Relaxed structures: Fm-3m Au(100) on Fm-3m LaSb(100)

5 cells of Au(100) on 2 of LaSb(100), with [031] along [001]; the film is strained by +0.6% and +0.6% in the plane and −1.0% along its normal. The learned potential PET-MAD placed the film on the substrate, for up to three pairs of terminations. DFT then relaxed up to 6 Å on each side of the interface, with the rest of the substrate held and the rest of the film rigid, and the same atoms of each slab alone.

The interface (Au30La8Sb8), relaxed in r2SCAN+rVV10:
46
Lattice="4.6235 4.6235 0 -4.6235 4.6235 0 0 0 35.84" pbc="T T F"
Sb -0.004 0.015 6.681
Sb -0.004 4.638 6.681
La -2.312 2.329 6.841
La 2.312 2.33 6.841
La 0.005 0.013 9.969
Sb -2.316 2.323 9.999
Sb 2.307 2.323 9.999
La 0.005 4.637 9.969
Sb 0.005 0.007 13.211
La -2.308 2.319 13.24
La 2.315 2.319 13.238
Sb 0.005 4.631 13.228
La -4.611 4.625 16.44
Sb -2.298 2.311 16.506
La 0.008 4.629 16.472
Sb -2.302 6.939 16.506
Au -0.835 1.921 18.87
Au 2.723 3.762 18.872
Au -2.675 5.474 18.865
Au 0.875 7.32 18.866
Au 0.026 4.617 19.337
Au -4.599 4.619 20.848
Au -1.924 3.695 21.049
Au -0.901 6.566 21.049
Au 0.951 2.669 21.051
Au 1.973 5.547 21.05
Au 0.026 4.619 23.04
Au -0.894 1.843 23.061
Au 2.803 3.7 23.061
Au -2.751 5.538 23.061
Au 0.944 7.397 23.06
Au 0.95 2.769 25.077
Au -1.824 3.694 25.077
Au -4.598 4.618 25.077
Au 1.875 5.543 25.077
Au -0.899 6.468 25.077
Au -0.904 1.836 27.121
Au 2.795 3.685 27.121
Au 0.021 4.61 27.121
Au -2.753 5.535 27.121
Au 0.945 7.384 27.121
Au 0.947 2.76 29.135
Au -1.827 3.685 29.135
Au -4.601 4.61 29.135
Au 1.872 5.535 29.135
Au -0.902 6.459 29.135

The strained slab of Fm-3m Au(100) alone (Au30), relaxed in r2SCAN+rVV10:
30
Lattice="4.6235 4.6235 0 -4.6235 4.6235 0 0 0 24" pbc="T T F"
Au -0.888 1.841 6.972
Au 2.811 3.69 6.972
Au 0.038 4.615 6.972
Au -2.736 5.538 6.972
Au 0.962 7.388 6.973
Au 0.959 2.765 8.962
Au -1.814 3.69 8.963
Au -4.589 4.615 8.962
Au 1.884 5.539 8.963
Au -0.89 6.465 8.963
Au -0.893 1.842 10.992
Au 2.806 3.691 10.991
Au 0.032 4.616 10.992
Au -2.742 5.541 10.992
Au 0.957 7.391 10.991
Au 0.955 2.767 13.017
Au -1.819 3.692 13.017
Au -4.593 4.616 13.017
Au 1.88 5.541 13.017
Au -0.894 6.466 13.017
Au -0.899 1.834 15.061
Au 2.799 3.683 15.061
Au 0.025 4.608 15.061
Au -2.749 5.532 15.061
Au 0.95 7.382 15.061
Au 0.952 2.758 17.075
Au -1.822 3.683 17.075
Au -4.596 4.608 17.075
Au 1.877 5.533 17.075
Au -0.898 6.457 17.075
